Relaxed point defects in Tl2InGaTe4 (I-42m)

Each is one defect in a periodic cell, named by the atoms that it adds and removes. Nearby atoms may have rearranged, and its site needn't be the most stable one. Unless it was free, the lattice is the bulk crystal's, which may come from another functional.

One Te vacancy (Ga6In6Te23Tl12, charge +2), relaxed in r2SCAN+rVV10:
47
Lattice="-8.4941 8.4941 0 8.4941 8.4941 0 4.247 4.247 -10.5645" pbc="T T T"
Tl 8.325 12.854 -10.556
Tl 4.313 16.786 -10.529
Ga 0.064 17.01 -10.514
Te -1.456 10.012 -8.974
Te 1.496 7.01 -8.934
Te 7.012 9.972 -8.944
Te 1.45 15.476 -8.872
Te 2.732 11.234 -8.663
Te 5.721 14.188 -8.73
Te 2.589 19.564 -8.643
In -0.022 8.491 -7.085
In 8.442 8.488 -7.051
Ga 4.238 12.716 -7.05
Tl 4.337 16.84 -7.062
Tl 4.185 8.592 -7.029
Tl 0.046 12.67 -7.017
Tl 8.347 12.773 -7.029
Ga -4.932 12.024 -6.477
Te 2.756 5.74 -5.399
Te 5.728 11.26 -5.41
Te 2.777 14.241 -5.447
Te -2.755 11.241 -5.327
Te 1.558 18.535 -5.302
Te 1.522 9.987 -5.247
Te -1.446 7.028 -5.119
Te 7.051 7.089 -5.062
Tl -4.096 8.625 -3.562
In 4.269 12.793 -3.554
Tl 0.144 4.386 -3.541
In 4.305 4.354 -3.473
Ga 0.086 8.522 -3.536
Tl 4.363 8.667 -3.465
Tl 0.169 12.911 -3.514
Ga 0.116 17.092 -3.519
Te 1.531 7.039 -1.872
Te -1.398 10.017 -1.915
Te 7.106 10.088 -1.914
Te 1.575 15.61 -1.867
Te -2.699 5.747 -1.699
Te -5.646 11.324 -1.612
Te 2.793 11.319 -1.641
Te -2.663 14.277 -1.598
In 7.838 7.877 -0.426
Tl -4.07 8.48 -0.088
Ga -4.184 4.29 -0.012
Tl -0.023 4.327 -0.019
In -0.04 8.448 -0.023

One Te vacancy (Ga6In6Te23Tl12, charge -2), relaxed in r2SCAN+rVV10:
47
Lattice="-8.4941 8.4941 0 8.4941 8.4941 0 4.247 4.247 -10.5645" pbc="T T T"
Ga 0.036 8.458 -10.563
Tl 4.186 17.299 -10.557
In 4.277 12.73 -10.527
Tl 8.897 12.655 -10.519
In 4.794 4.885 -10.4
Te -1.459 9.952 -8.955
Te 1.514 7.047 -8.869
Te 6.991 9.922 -8.949
Te 1.414 15.492 -8.924
Te 5.727 14.255 -8.699
Te 3.017 19.926 -8.743
Te 2.731 11.265 -8.641
Ga -3.705 13.104 -7.191
Tl 8.816 12.637 -7.091
Tl -0.347 12.818 -7.129
Ga 4.252 12.794 -7.053
Tl 4.097 17.278 -7.058
In -0.095 8.439 -7.016
In 8.371 8.404 -7.032
Tl 4.146 8.6 -6.961
Te 2.773 5.743 -5.406
Te 5.685 11.28 -5.422
Te 2.689 14.171 -5.421
Te -2.685 11.114 -5.259
Te 9.885 9.904 -5.198
Te 1.407 9.952 -5.168
Te -1.494 6.905 -5.122
Te 6.928 6.937 -5.103
Tl 0.022 4.199 -3.553
Tl -4.372 8.353 -3.611
In -4.31 12.654 -3.623
Ga -0.026 8.401 -3.495
Tl 4.152 8.442 -3.461
Tl -0.08 12.622 -3.457
In 4.114 12.649 -3.525
Ga -0.069 16.913 -3.435
Te -1.499 9.884 -1.852
Te 6.927 9.959 -1.942
Te 1.46 15.49 -1.867
Te 1.469 6.959 -1.838
Te -2.776 5.66 -1.719
Te 5.659 5.658 -1.723
Te -5.767 11.196 -1.669
Te 2.742 11.2 -1.535
Tl -4.153 8.418 -0.116
Tl -0.003 4.203 -0.02
Ga -4.289 12.691 -0.035

One Te vacancy (Ga6In6Te23Tl12, charge +1, atomic moments summing to 0.6 μB), relaxed in r2SCAN+rVV10:
47
Lattice="-8.4941 8.4941 0 8.4941 8.4941 0 4.247 4.247 -10.5645" pbc="T T T"
Tl 8.375 12.829 -10.54
Ga 0.068 17.038 -10.526
Te -1.457 9.996 -8.972
Te 1.513 7.014 -8.922
Te 7.009 9.97 -8.93
Te 1.471 15.492 -8.904
Te 2.738 11.232 -8.67
Te 5.742 14.231 -8.749
Te 2.635 19.584 -8.631
In -0.034 8.477 -7.075
In 8.462 8.477 -7.063
Ga 4.25 12.747 -7.07
Tl 4.32 16.854 -7.077
Tl 4.152 8.592 -6.97
Tl 0.043 12.697 -7.008
Tl 8.37 12.763 -7.03
Ga -4.957 11.972 -6.423
Te 2.766 14.262 -5.466
Te 2.746 5.714 -5.368
Te 5.732 11.283 -5.428
Te -2.738 11.204 -5.315
Te 1.567 18.51 -5.289
Te 1.481 10.004 -5.233
Te -1.442 7.005 -5.107
Te 7.046 7.05 -5.113
Tl -4.105 8.617 -3.555
In 4.245 12.794 -3.569
Tl 0.157 4.362 -3.525
Ga 0.073 8.512 -3.517
Tl 4.396 8.652 -3.484
Tl 0.159 12.942 -3.491
Ga 0.101 17.078 -3.526
In -4.189 12.795 -3.45
Te 7.038 10.142 -2.012
Te 1.54 7.035 -1.861
Te -1.408 10.012 -1.894
Te 1.595 15.583 -1.89
Te -2.711 5.74 -1.706
Te 5.802 5.831 -1.638
Te -5.67 11.299 -1.554
Te 2.81 11.301 -1.634
In 7.827 7.932 -0.462
Tl -4.088 8.452 -0.078
Ga -4.172 4.28 -0.007
Tl -0.02 4.34 -0.01
In -0.021 8.457 -0.013
Tl 0.092 12.608 -0.004

One Te vacancy (Ga6In6Te23Tl12, charge -1, atomic moments summing to 0.6 μB), relaxed in r2SCAN+rVV10:
47
Lattice="-8.4941 8.4941 0 8.4941 8.4941 0 4.247 4.247 -10.5645" pbc="T T T"
Tl 8.76 12.722 -10.541
In 4.695 4.761 -10.204
Te -1.455 9.978 -8.963
Te 1.509 7.044 -8.892
Te 7.007 9.944 -8.938
Te 1.416 15.502 -8.901
Te 2.775 19.704 -8.751
Te 2.761 11.277 -8.67
Te 5.745 14.243 -8.717
Ga -4.12 12.733 -7.197
Tl 8.635 12.653 -7.057
Tl -0.115 12.766 -7.112
Ga 4.276 12.779 -7.06
Tl 4.136 17.078 -7.074
In -0.083 8.454 -7.043
In 8.406 8.454 -7.006
Tl 4.148 8.601 -6.986
Te 2.785 5.712 -5.484
Te -2.74 11.173 -5.368
Te 5.698 11.267 -5.406
Te 2.715 14.176 -5.427
Te 9.915 9.929 -5.153
Te 1.44 9.969 -5.21
Te -1.489 6.935 -5.14
Te 6.969 6.973 -5.083
In 4.21 4.209 -3.599
Tl -4.371 8.395 -3.589
Tl -0.042 4.151 -3.507
Ga -0.002 8.43 -3.534
Tl 4.24 8.486 -3.479
Tl -0.012 12.734 -3.483
In 4.148 12.675 -3.522
Ga -0.027 16.95 -3.398
Te 1.485 6.986 -1.877
Te -1.474 9.94 -1.916
Te 6.988 9.953 -1.838
Te 1.464 15.538 -1.773
Te -2.759 5.687 -1.721
Te -2.791 14.193 -1.725
Te -5.735 11.245 -1.642
Te 2.749 11.221 -1.559
Tl -4.125 8.461 -0.139
Ga -4.209 4.235 -0.011
Tl 0.015 4.285 -0.011
In 0.032 8.514 -0.014
Ga -4.247 12.737 -0.024
Tl -0.017 12.924 -0.016

One Ga vacancy (Ga5In6Te24Tl12, charge -3), relaxed in r2SCAN+rVV10:
47
Lattice="-8.4941 8.4941 0 8.4941 8.4941 0 4.247 4.247 -10.5645" pbc="T T T"
Tl 4.106 17.081 -10.559
In 4.206 12.699 -10.472
In 4.219 4.241 -10.341
Te 7.038 9.965 -9.006
Te 1.464 15.53 -8.97
Te 1.476 7.048 -8.903
Te -1.465 9.972 -8.948
Te 5.824 5.844 -8.784
Te 2.617 19.594 -8.822
Te 5.727 14.231 -8.672
Te 2.748 11.234 -8.568
Tl 4.259 8.243 -7.059
In 8.436 8.464 -7.077
Tl 8.794 12.722 -7.069
In -0.064 8.47 -7.02
Tl -0.312 12.727 -7.044
Ga 4.271 12.744 -7.013
Tl 4.233 17.324 -7.04
Te 5.74 11.268 -5.37
Te 2.764 14.222 -5.409
Te 2.632 5.867 -5.343
Te -2.597 11.099 -5.278
Te 1.475 9.965 -5.187
Te 1.448 18.433 -5.201
Te -1.489 6.986 -5.089
Te -1.471 15.502 -5.097
In 4.274 4.277 -3.836
Tl 4.123 8.447 -3.566
Tl 0.095 4.355 -3.546
Tl -4.171 8.511 -3.524
Ga 0.022 8.487 -3.488
Tl -0.044 12.586 -3.502
In 4.218 12.733 -3.521
Ga 0.021 16.983 -3.45
Te 2.83 2.83 -1.797
Te 5.716 5.724 -1.839
Te 1.462 7.033 -1.804
Te -1.469 9.919 -1.821
Te 7.056 9.959 -1.814
Te 1.469 15.551 -1.772
Te -2.759 5.738 -1.681
Te 2.771 11.261 -1.592
Ga -4.206 12.768 -0.117
Tl 0.164 4.068 -0.03
Ga -4.213 4.268 -0.017
Tl 4.371 8.415 -0.026
Tl -4.412 8.693 -0.002

One Tl vacancy (Ga6In6Te24Tl11, charge -1), relaxed in r2SCAN+rVV10:
47
Lattice="-8.4941 8.4941 0 8.4941 8.4941 0 4.247 4.247 -10.5645" pbc="T T T"
Tl 0.007 12.749 -10.561
Tl 4.244 16.989 -10.561
Te -1.459 9.958 -8.955
Te 6.997 9.964 -8.976
Te 1.51 7.022 -8.93
Te 1.477 15.527 -8.91
Te -2.739 14.215 -8.758
Te 5.717 14.209 -8.742
Te 2.725 11.266 -8.641
Te 2.776 19.753 -8.638
Tl 4.244 8.499 -7.388
In -0.034 8.439 -7.056
In 8.444 8.511 -7.06
Ga -4.173 12.743 -7.061
Ga 4.246 12.747 -7.054
Tl -0.021 12.768 -7.052
Tl 4.25 16.99 -7.036
Tl 8.489 12.751 -6.921
Te 2.818 5.713 -5.436
Te -2.747 11.245 -5.391
Te 5.707 11.269 -5.405
Te 2.78 14.232 -5.411
Te 1.471 9.983 -5.241
Te 9.969 9.973 -5.204
Te -1.465 6.992 -5.103
Te -1.486 15.491 -5.147
Tl 4.244 8.486 -3.658
Tl -4.244 8.483 -3.503
Ga 0.062 8.504 -3.53
In -4.291 12.68 -3.523
Tl 0.014 12.74 -3.517
In 4.24 12.741 -3.519
Ga 0.009 16.98 -3.535
Tl 0.026 4.252 -3.196
Te 1.516 7.026 -1.874
Te -1.445 9.962 -1.902
Te 6.996 9.953 -1.928
Te 1.469 15.519 -1.861
Te -2.713 5.711 -1.672
Te -2.768 14.203 -1.7
Te 2.744 2.749 -1.585
Te 2.774 11.257 -1.61
Ga -4.19 4.246 -0.011
In -0.036 8.42 -0.004
Tl 4.243 8.489 0.001
In 8.438 8.513 -0.011
Ga -4.242 12.742 -0.015

One In vacancy (Ga6In5Te24Tl12, charge -3), relaxed in r2SCAN+rVV10:
47
Lattice="-8.4941 8.4941 0 8.4941 8.4941 0 4.247 4.247 -10.5645" pbc="T T T"
Ga 0.028 8.502 -10.553
Tl 4.224 17.325 -10.552
Tl -0.372 12.769 -10.537
Te 1.465 7.029 -8.867
Te -1.476 9.957 -8.914
Te 7.051 9.974 -8.937
Te 1.477 15.542 -8.903
Te 5.732 14.246 -8.759
Te 5.805 5.816 -8.66
Te 2.767 11.251 -8.669
Te 2.757 19.734 -8.71
Ga -4.219 12.753 -7.25
Tl 4.366 8.425 -7.073
Tl 8.631 12.555 -7.081
Ga 4.278 12.767 -7.103
In -0.067 8.46 -7.005
In 8.438 8.457 -6.992
Tl -0.098 12.816 -7.025
Tl 4.058 17.155 -7.034
Te 2.781 5.717 -5.522
Te -2.791 11.277 -5.475
Te 5.725 11.322 -5.42
Te 2.8 14.211 -5.444
Te 1.471 9.976 -5.213
Te -1.495 6.993 -5.091
Te 1.434 18.415 -5.085
Te -1.466 15.503 -5.023
In 4.205 4.248 -3.622
Tl -0.095 4.203 -3.507
Tl -4.344 8.362 -3.473
Ga 0.028 8.498 -3.511
Tl 4.318 8.663 -3.548
In 4.209 12.731 -3.508
Tl 0.144 12.803 -3.455
Ga 0 16.956 -3.292
Te 1.498 7.03 -1.878
Te -1.473 9.974 -1.913
Te 6.958 10.022 -1.907
Te 5.719 5.718 -1.756
Te 1.529 15.46 -1.833
Te 2.792 2.793 -1.651
Te -2.763 5.732 -1.667
Te 2.769 11.247 -1.584
Tl 0.006 3.839 -0.009
In -0.027 8.483 -0.016
Tl 4.648 8.501 -0.021
Ga -4.207 12.761 -0.018

One interstitial Ga atom (Ga7In6Te24Tl12, charge +3), relaxed in r2SCAN+rVV10:
49
Lattice="-8.4941 8.4941 0 8.4941 8.4941 0 4.247 4.247 -10.5645" pbc="T T T"
Tl 4.245 8.516 -10.553
Ga 8.489 8.679 -10.559
In 12.699 12.712 -10.559
Tl 4.17 17.038 -10.552
Tl -0.079 12.751 -10.516
Te 6.92 10.118 -9.01
Te 1.554 6.963 -8.936
Te -1.387 9.954 -8.886
Te 1.339 15.558 -8.783
Te 5.688 5.741 -8.703
Te 2.717 11.243 -8.658
Te 5.696 14.221 -8.745
Te 2.785 19.687 -8.638
In 7.89 8.425 -7.068
Ga 4.3 12.672 -7.118
Tl 8.486 12.77 -7.115
Tl 5.12 17.131 -7.097
Ga 4.232 4.244 -7.041
In 0.216 8.465 -7.02
Tl 4.11 8.49 -7
Tl -0.156 12.7 -7.02
Ga 2.602 16.403 -6.59
Te 2.725 5.675 -5.399
Te -2.788 11.278 -5.361
Te 5.751 11.28 -5.401
Te 2.687 14.034 -5.434
Te 1.33 18.314 -5.312
Te -1.437 7.042 -5.172
Te 1.516 10.07 -5.163
Te -1.629 15.353 -5.026
In 4.15 4.226 -3.468
Tl -0.02 4.353 -3.47
Tl -4.186 8.546 -3.469
Tl 4.197 8.502 -3.527
Ga 0.013 8.587 -3.515
Ga -0.05 16.822 -3.482
Tl -0.031 12.685 -3.412
In 4.343 12.69 -3.45
Te 1.45 7.056 -1.895
Te -1.541 9.993 -1.895
Te 7.061 9.963 -1.942
Te 1.508 15.481 -1.847
Te 5.727 5.774 -1.702
Te -2.787 5.787 -1.635
Te 2.762 11.257 -1.607
Te -5.7 11.26 -1.479
Tl 4.313 8.565 -0.061
In -0.099 8.471 -0.022
Ga 4.305 12.667 -0.008

One interstitial Ga atom (Ga7In6Te24Tl12, charge +1), relaxed in r2SCAN+rVV10:
49
Lattice="-8.4941 8.4941 0 8.4941 8.4941 0 4.247 4.247 -10.5645" pbc="T T T"
Ga 0.067 8.442 -10.557
Tl 4.215 8.509 -10.518
In 4.228 12.677 -10.543
Tl 8.496 12.692 -10.526
Tl 0.057 12.593 -10.164
Te 1.497 6.973 -8.888
Te -1.44 9.955 -8.942
Te 7.018 9.959 -8.947
Te 1.44 15.478 -8.93
Te -2.763 14.195 -8.757
Te 11.204 11.281 -8.657
Te 5.807 14.128 -8.714
Te 2.768 11.245 -8.596
Tl 4.242 16.968 -8.045
Ga -4.232 12.735 -7.065
In -0.02 8.437 -7.033
Tl 4.245 8.444 -7.029
In 8.431 8.458 -7.045
Ga 4.326 12.709 -7.019
Tl 8.493 12.686 -6.969
Tl -0.1 12.807 -6.953
Te 2.782 5.719 -5.44
Te -2.781 11.222 -5.411
Te 5.727 11.204 -5.353
Te 2.838 14.238 -5.402
Ga 4.369 16.864 -5.335
Te 1.522 9.92 -5.217
Te 1.527 18.391 -5.227
Te -1.489 7.004 -5.081
Te -1.51 15.477 -5.12
Tl 0.11 12.685 -3.724
Tl 0.003 4.168 -3.509
In 4.189 4.207 -3.55
Ga 0.08 8.475 -3.506
Tl 4.236 8.463 -3.468
In 4.23 12.682 -3.494
Ga 0.019 16.965 -3.543
Tl -4.289 8.581 -2.629
Te 1.486 6.972 -1.85
Te -1.394 9.989 -1.892
Te 7.023 9.951 -1.925
Te 1.466 15.472 -1.863
Te -2.725 5.669 -1.668
Te 5.704 5.711 -1.72
Te 2.711 2.787 -1.609
Te 2.774 11.217 -1.564
Tl -0.008 12.817 -0.508
Ga 4.259 4.258 -0.017
In 8.432 8.475 -0.011

One interstitial Ga atom (Ga7In6Te24Tl12, charge +2, atomic moments summing to 0.6 μB), relaxed in r2SCAN+rVV10:
49
Lattice="-8.4941 8.4941 0 8.4941 8.4941 0 4.247 4.247 -10.5645" pbc="T T T"
In 4.213 12.666 -10.56
Tl 4.198 8.515 -10.493
Tl 0.062 12.597 -10.145
Te 1.465 6.954 -8.898
Te -1.457 9.95 -8.95
Te 7.055 9.984 -8.933
Te 1.463 15.472 -8.925
Te 5.804 14.143 -8.755
Te 11.211 11.271 -8.663
Te -2.74 14.176 -8.718
Te 2.753 11.259 -8.59
Tl 4.229 16.968 -8.012
Ga -4.24 12.717 -7.054
In -0.03 8.446 -7.047
Tl 4.254 8.447 -7.045
In 8.444 8.444 -7.045
Ga 4.347 12.723 -7.046
Tl 8.482 12.698 -6.988
Tl -0.123 12.784 -6.917
Te 2.794 5.725 -5.437
Te -2.843 11.148 -5.384
Te 5.719 11.203 -5.373
Te 2.899 14.302 -5.427
Ga 4.355 16.876 -5.311
Te 1.518 9.919 -5.228
Te 1.604 18.346 -5.22
Te -1.564 7.043 -5.098
Te 6.988 6.993 -5.111
Tl 0.103 12.686 -3.707
Tl 0.012 4.176 -3.542
In 4.164 4.205 -3.524
Ga 0.052 8.499 -3.515
Tl 4.233 8.472 -3.469
In 4.243 12.692 -3.507
Ga 0.052 16.946 -3.536
Tl -4.301 8.587 -2.607
Te 1.45 6.958 -1.885
Te -1.413 10 -1.891
Te 7.071 9.971 -1.931
Te 1.476 15.448 -1.852
Te -2.739 5.677 -1.658
Te -2.753 14.19 -1.732
Te 2.714 2.787 -1.561
Te 2.751 11.222 -1.606
Tl -0.004 12.795 -0.473
Tl 4.262 8.442 -0.023
In 8.458 8.48 -0.007
Ga 4.285 12.68 -0.004
Ga -4.2 12.766 -0.004

One interstitial Tl atom (Ga6In6Te24Tl13, charge +3), loosely relaxed in r2SCAN+rVV10:
49
Lattice="-8.4941 8.4941 0 8.4941 8.4941 0 4.247 4.247 -10.5645" pbc="T T T"
Tl -0.024 12.836 -10.511
Tl 4.122 16.994 -10.474
Te 1.588 6.94 -8.96
Te -1.25 10.026 -8.961
Te 6.878 10.065 -9.041
Te 1.291 15.548 -8.823
Te 5.678 5.735 -8.748
Te 2.72 11.192 -8.685
Te 5.659 14.197 -8.703
Te 2.784 19.671 -8.628
Ga 4.228 4.261 -7.068
In 7.973 8.484 -7.064
Ga 4.276 12.6 -7.095
Tl 8.473 12.772 -7.146
Tl 5.412 17.216 -7.133
In 0.347 8.501 -7.047
Tl 4.207 8.456 -7.011
Tl -0.19 12.766 -7.043
Tl 2.796 16.484 -6.366
Te 2.695 5.684 -5.438
Te 5.773 11.24 -5.395
Te -2.761 11.329 -5.373
Te 2.588 13.812 -5.382
Te -1.355 7.06 -5.202
Te 9.621 10.033 -5.221
Te 6.875 6.875 -5.068
Te 1.542 10.092 -5.134
In 4.11 4.25 -3.499
Ga 8.362 8.394 -3.48
Tl 4.175 8.452 -3.532
Ga 0.042 8.598 -3.506
Tl -0.11 4.332 -3.44
Tl -4.134 8.637 -3.428
In 4.299 12.603 -3.446
Tl -0.066 12.755 -3.347
Te 1.446 7.034 -1.896
Te 6.953 9.946 -1.886
Te -1.524 9.99 -1.877
Te 1.491 15.533 -1.915
Te 5.681 5.746 -1.692
Te -2.817 5.782 -1.7
Te -5.756 11.224 -1.579
Te 2.739 11.22 -1.555
Tl -0.042 4.269 -0.013
Ga 4.183 4.338 -0.023
In -0.083 8.439 -0.009
In 8.433 8.438 -0.009
Tl 4.278 8.503 -0.034
Ga 4.344 12.635 -0.041

One interstitial Tl atom (Ga6In6Te24Tl13, charge +1), relaxed in r2SCAN+rVV10:
49
Lattice="-8.4941 8.4941 0 8.4941 8.4941 0 4.247 4.247 -10.5645" pbc="T T T"
Ga 0.119 8.459 -10.51
Ga 8.47 8.486 -10.487
In 4.234 12.644 -10.473
In 12.682 12.725 -10.496
Tl 4.223 8.522 -10.449
Tl 0.137 12.622 -10.413
Tl 8.513 12.692 -10.403
Te 6.994 9.94 -8.853
Te -1.345 9.994 -8.89
Te 1.534 6.987 -8.833
Te 1.411 15.46 -8.846
Tl 4.312 16.972 -8.826
Te 5.726 5.735 -8.69
Te 11.222 11.302 -8.558
Te 5.796 14.08 -8.625
Te 2.757 11.195 -8.546
Tl -0.083 12.827 -7.206
Ga 4.266 4.296 -6.984
In 0.009 8.428 -6.976
In 8.417 8.444 -6.959
Ga 4.308 12.64 -6.961
Tl 4.271 8.42 -6.923
Tl 8.495 12.718 -6.895
Tl 4.33 16.896 -5.941
Te 2.751 5.735 -5.364
Te 5.751 11.19 -5.289
Te -2.755 11.327 -5.317
Te 2.79 14.135 -5.345
Te 9.936 9.969 -5.156
Te 1.541 9.891 -5.123
Te -1.416 6.947 -5.043
Te -1.503 15.468 -5.019
Tl 0.141 12.672 -4.083
In 4.155 4.247 -3.459
Ga 8.482 8.507 -3.457
Tl -0.024 4.185 -3.394
Ga 0.093 8.424 -3.442
Tl 4.245 8.502 -3.387
In 4.244 12.653 -3.433
Tl -4.404 8.622 -2.964
Te 1.514 6.962 -1.769
Te -1.445 9.88 -1.833
Te 7.001 9.966 -1.826
Te 1.484 15.53 -1.811
Te -2.731 5.712 -1.656
Te 5.628 5.755 -1.606
Te 2.713 2.763 -1.534
Te 2.828 11.192 -1.48
Tl -0.078 12.752 -1.128

One interstitial Tl atom (Ga6In6Te24Tl13, charge +2, atomic moments summing to 0.7 μB), loosely relaxed in r2SCAN+rVV10:
49
Lattice="-8.4941 8.4941 0 8.4941 8.4941 0 4.247 4.247 -10.5645" pbc="T T T"
In 4.161 12.69 -10.561
In 12.667 12.682 -10.552
Tl 4.128 17.009 -10.479
Te -1.137 10.079 -9.053
Te 1.591 6.928 -8.952
Te 6.859 10.048 -9.017
Te 1.273 15.544 -8.877
Te 5.694 5.721 -8.744
Te 2.707 11.2 -8.673
Te 5.627 14.199 -8.68
Te 2.788 19.659 -8.598
Tl 5.441 17.287 -7.227
In 0.299 8.488 -7.063
In 8.026 8.483 -7.056
Ga 4.235 12.617 -7.055
Tl 8.453 12.775 -7.133
Ga 4.247 4.254 -7.049
Tl 4.216 8.462 -7.01
Tl -0.135 12.739 -7.033
Tl 2.824 16.507 -6.398
Te 2.694 5.696 -5.452
Te 5.768 11.228 -5.406
Te -2.763 11.343 -5.329
Te 2.591 13.81 -5.306
Te -1.377 7.044 -5.187
Te 9.586 10.077 -5.194
Te 1.518 10.063 -5.143
Te -1.61 15.372 -5.07
In 4.104 4.279 -3.499
Ga 8.347 8.42 -3.48
Tl 4.188 8.477 -3.54
Ga 0.048 8.557 -3.514
Tl -0.074 4.334 -3.437
Tl -4.163 8.607 -3.447
In 4.289 12.547 -3.443
Tl -0.051 12.743 -3.349
Te 1.466 7.042 -1.872
Te 6.925 9.932 -1.857
Te -1.509 9.972 -1.889
Te 1.465 15.548 -1.901
Te -2.79 5.753 -1.75
Te 5.667 5.748 -1.671
Te 2.688 2.757 -1.61
Te 2.747 11.189 -1.517
Ga 4.395 12.63 -0.065
Tl -0.063 4.275 -0.013
Ga 4.141 4.327 -0.029
Tl 4.262 8.481 -0.005
Tl -4.254 8.618 -0.004

One interstitial In atom (Ga6In7Te24Tl12, charge +3), loosely relaxed in r2SCAN+rVV10:
49
Lattice="-8.4941 8.4941 0 8.4941 8.4941 0 4.247 4.247 -10.5645" pbc="T T T"
Ga 0.045 16.986 -10.559
In 4.244 12.698 -10.512
Tl 8.208 12.666 -10.537
In 3.007 5.234 -9.999
In -3.276 11.401 -9.994
Te -1.138 10 -8.927
Te 7.048 9.952 -8.914
Te 1.477 15.502 -8.872
Te 1.5 7.25 -8.815
Te -2.851 14.048 -8.839
Te 5.776 14.252 -8.71
Te 2.797 11.236 -8.607
Te 11.213 11.217 -8.629
Ga 4.321 12.736 -7.052
In 8.438 8.453 -6.99
Tl 4.294 8.576 -6.957
Tl 0.103 12.821 -7.023
Tl 4.172 16.866 -7.038
Ga -4.227 12.702 -6.911
Tl 8.391 12.783 -6.949
In -0.199 8.419 -6.77
Te 2.822 14.223 -5.462
Te 2.776 5.7 -5.389
Te -2.744 11.205 -5.383
Te 5.787 11.258 -5.41
Te 1.527 9.923 -5.184
Te 1.467 18.422 -5.158
Te -1.502 15.449 -5.099
Te -1.525 6.906 -4.92
Tl -0.027 12.717 -3.579
In 4.253 12.72 -3.564
Tl 0.185 4.165 -3.46
Tl 4.306 8.379 -3.485
Tl -4.279 8.604 -3.538
In -4.241 12.691 -3.479
Ga 0.017 16.915 -3.472
Ga 0.11 8.465 -3.448
Te 6.953 10.027 -2.091
Te 1.59 15.361 -2.06
Te -1.409 9.958 -1.868
Te 1.554 6.992 -1.793
Te -2.693 5.726 -1.742
Te -2.706 14.195 -1.658
Te -5.713 11.217 -1.566
Te 2.804 11.236 -1.621
Tl -3.993 8.541 -0.086
Tl -0.056 12.39 -0.062
Ga 4.356 12.707 -0.147
Tl 0.103 4.459 -0.011

One interstitial In atom (Ga6In7Te24Tl12, charge +1), relaxed in r2SCAN+rVV10:
49
Lattice="-8.4941 8.4941 0 8.4941 8.4941 0 4.247 4.247 -10.5645" pbc="T T T"
Tl 4.239 8.591 -10.557
In 4.228 12.731 -10.563
Tl 8.523 12.745 -10.527
Tl 0.006 12.606 -10.3
Te 1.528 7.054 -8.922
Te -1.46 9.98 -8.938
Te 7.007 10.023 -8.943
Te 1.461 15.567 -8.935
Te 5.74 5.803 -8.8
Te 5.757 14.214 -8.707
Te 2.772 11.273 -8.638
Te 11.271 11.323 -8.636
In 4.239 16.984 -8.561
Ga 4.304 4.357 -7.078
Tl -0.007 12.928 -7.117
In 0.005 8.472 -7.043
Tl 4.274 8.499 -7.044
In 8.436 8.544 -7.045
Ga 4.294 12.739 -7.034
Tl 8.498 12.822 -7.022
Tl 4.279 17.053 -5.734
Te 2.776 5.787 -5.46
Te 5.76 11.281 -5.387
Te -2.7 11.413 -5.408
Te 2.774 14.198 -5.403
Te 1.539 9.985 -5.237
Te 9.92 10.06 -5.21
Te -1.404 7.007 -5.088
Te 7.004 7.045 -5.13
Tl 0.09 12.715 -3.932
Tl 0.01 4.257 -3.479
In 4.192 4.312 -3.547
Ga 0.118 8.52 -3.527
Tl 4.254 8.554 -3.525
Ga 8.473 8.563 -3.54
In 4.24 12.711 -3.514
Tl -4.242 8.621 -2.791
Te -1.395 10.018 -1.919
Te 6.993 10.025 -1.908
Te 1.474 15.572 -1.898
Te 1.534 7.057 -1.846
Te -2.745 5.735 -1.694
Te 5.695 5.814 -1.698
Te 2.743 2.849 -1.626
Te 2.794 11.246 -1.581
Tl 0.015 12.874 -0.864
Ga -4.186 4.252 -0.011
Ga 4.247 4.335 -0.023
In 8.438 8.541 -0.023

One interstitial In atom (Ga6In7Te24Tl12, charge +2, atomic moments summing to 0.6 μB), relaxed in r2SCAN+rVV10:
49
Lattice="-8.4941 8.4941 0 8.4941 8.4941 0 4.247 4.247 -10.5645" pbc="T T T"
Tl 8.532 12.753 -10.542
Tl 0.009 12.614 -10.294
Te 1.518 7.057 -8.909
Te -1.515 9.941 -8.922
Te 7.01 10.021 -8.939
Te 1.519 15.607 -8.92
Te 5.722 5.811 -8.77
Te 5.697 14.272 -8.714
In 4.247 16.981 -8.653
Te 2.776 11.26 -8.626
Te 2.828 19.749 -8.616
Tl -0.021 12.962 -7.137
Ga 4.314 4.341 -7.05
In -0.006 8.463 -7.025
Tl 4.291 8.509 -7.022
In 8.458 8.572 -7.03
Ga 4.264 12.756 -7.021
Tl 8.489 12.816 -7.046
Tl 4.301 17.036 -5.834
Te 2.758 5.763 -5.451
Te 5.769 11.317 -5.388
Te -2.695 11.395 -5.38
Te 2.757 14.222 -5.396
Te 1.524 9.996 -5.237
Te 9.956 10.061 -5.178
Te -1.42 7.006 -5.072
Te -1.456 15.524 -5.132
Tl 0.115 12.683 -3.948
Tl 4.254 8.548 -3.556
Tl 0.017 4.27 -3.46
In 4.185 4.302 -3.53
Ga 0.104 8.528 -3.516
Ga 8.5 8.547 -3.529
In 4.246 12.734 -3.507
Tl -4.27 8.642 -2.881
Te -1.432 10.002 -1.911
Te 7 10.004 -1.906
Te 1.503 15.572 -1.876
Te 1.538 7.065 -1.844
Te -2.789 5.772 -1.66
Te 5.699 5.834 -1.711
Te 2.783 2.821 -1.571
Te 2.791 11.232 -1.603
Tl -0.003 12.864 -0.939
Ga -4.218 4.232 -0.004
Tl -0.022 4.324 -0.002
Ga 4.282 4.362 -0.015
In -0.042 8.47 -0.002
In 8.455 8.535 -0.013
